Relaxed surfaces of InVO4 (C2/m)

Miller indices refer to the conventional cell with roughly a = 10.3 Å, b = 9.4 Å, c = 7.1 Å, beta = 104.9°. A slab's termination, or an adsorbate's site, needn't be the most stable one. Unless it was free, the lattice is the bulk crystal's, which may come from another functional.

A (110) slab (8 In, 32 O and 8 V atoms), relaxed in r2SCAN+rVV10:
48
Lattice="6.9648 0 0 -1.3341 6.9129 0 0 0 26.7558" pbc="T T F"
O 1.505 0.928 7.435
O 5.312 5.464 7.623
O 5.54 1.306 7.732
O 0.345 3.672 7.692
O 2.551 6.009 7.845
O 3.116 3.1 7.871
In 0.468 5.828 7.951
In 5.189 3.339 8.078
V 1.6 2.439 8.201
V 4.062 6.618 8.276
O 1.336 2.209 9.841
O 4.329 6.592 9.928
O 0.541 5.936 10.011
O 4.936 3.59 10.128
V 0.915 5.873 11.634
V 4.728 3.119 11.711
In 1.154 2.262 11.938
O 3.256 2.392 11.946
O 5.98 1.892 11.967
O 2.425 6.455 12.009
In 4.496 6.665 12.015
O 0.751 4.298 12.19
O 1.043 0.08 12.439
O 4.725 4.632 12.63
O 0.906 2.281 14.126
O 4.588 6.833 14.317
O 4.88 2.614 14.566
In 1.134 0.248 14.741
O 3.206 0.458 14.747
O 2.375 4.521 14.81
In 4.477 4.651 14.818
O -0.349 5.021 14.789
V 0.903 3.794 15.045
V 4.716 1.04 15.122
O 0.695 3.323 16.628
O 5.09 0.977 16.745
O 1.301 0.321 16.828
O 4.295 4.703 16.915
V 1.568 0.295 18.48
V 4.031 4.474 18.555
In 0.442 3.574 18.678
In 5.162 1.085 18.804
O 3.08 0.904 18.911
O 2.515 3.813 18.885
O 0.091 5.606 19.024
O 0.319 1.449 19.132
O 5.286 3.241 19.064
O 4.126 5.985 19.321

A (110) slab (12 In, 48 O and 12 V atoms), relaxed in r2SCAN+rVV10 with the first 28 atoms held:
72
Lattice="6.9648 0 0 -1.3341 6.9129 0 0 0 33.584" pbc="T T F"
O 1.018 0.094 12.415
O 4.701 4.619 12.648
O 0.93 2.293 14.108
O 4.613 6.819 14.34
In 1.189 0.229 14.658
O 3.256 0.443 14.811
O 4.958 2.592 14.778
In 4.518 4.626 14.822
O -0.298 4.999 14.764
O 2.411 4.477 14.857
V 0.929 3.764 15.096
V 4.769 0.992 15.24
O 1.193 0.415 16.733
O 0.688 3.292 16.67
O 5.151 0.809 16.851
O 4.322 4.846 16.914
V 1.575 0.232 18.344
V 4.081 4.373 18.488
O 2.599 3.66 18.727
O 3.088 0.781 18.773
O 5.308 3.138 18.82
In 0.492 3.511 18.762
O 0.052 5.546 18.806
In 5.155 0.995 18.926
O 0.397 1.318 19.244
O 4.08 5.844 19.476
O 0.309 3.518 20.936
O 5.326 1.13 21.169
O 1.518 0.976 7.392
O 0.352 3.719 7.675
O 5.321 5.51 7.655
O 5.565 1.343 7.789
O 2.565 6.053 7.809
O 3.123 3.139 7.875
In 0.482 5.877 7.919
In 5.199 3.38 8.08
V 1.602 2.476 8.183
V 4.061 6.649 8.308
O 1.318 2.228 9.816
O 0.605 6.079 9.967
O 4.275 6.591 9.969
O 4.939 3.613 10.127
V 0.897 5.9 11.595
V 4.709 3.128 11.701
In 1.128 2.282 11.921
O 3.235 2.398 11.932
O 5.947 1.903 11.999
O 0.666 4.308 12.046
O 2.395 6.426 12.087
In 4.456 6.675 12.063
In 0.554 1.462 21.521
O 2.615 1.712 21.497
O 4.344 3.829 21.538
O -0.937 6.234 21.585
O 1.775 5.739 21.652
In 3.881 5.856 21.664
V 0.301 5.009 21.883
V 4.113 2.237 21.989
O 0.071 4.524 23.457
O 0.735 1.546 23.615
O 4.405 2.058 23.617
O 3.692 5.909 23.768
V 0.949 1.488 25.276
V 3.408 5.661 25.401
In -0.189 4.757 25.504
In 4.528 2.26 25.665
O 1.887 4.998 25.709
O 2.445 2.085 25.775
O -0.556 6.794 25.795
O -0.311 2.627 25.929
O 4.658 4.418 25.909
O 4.826 0.248 26.192
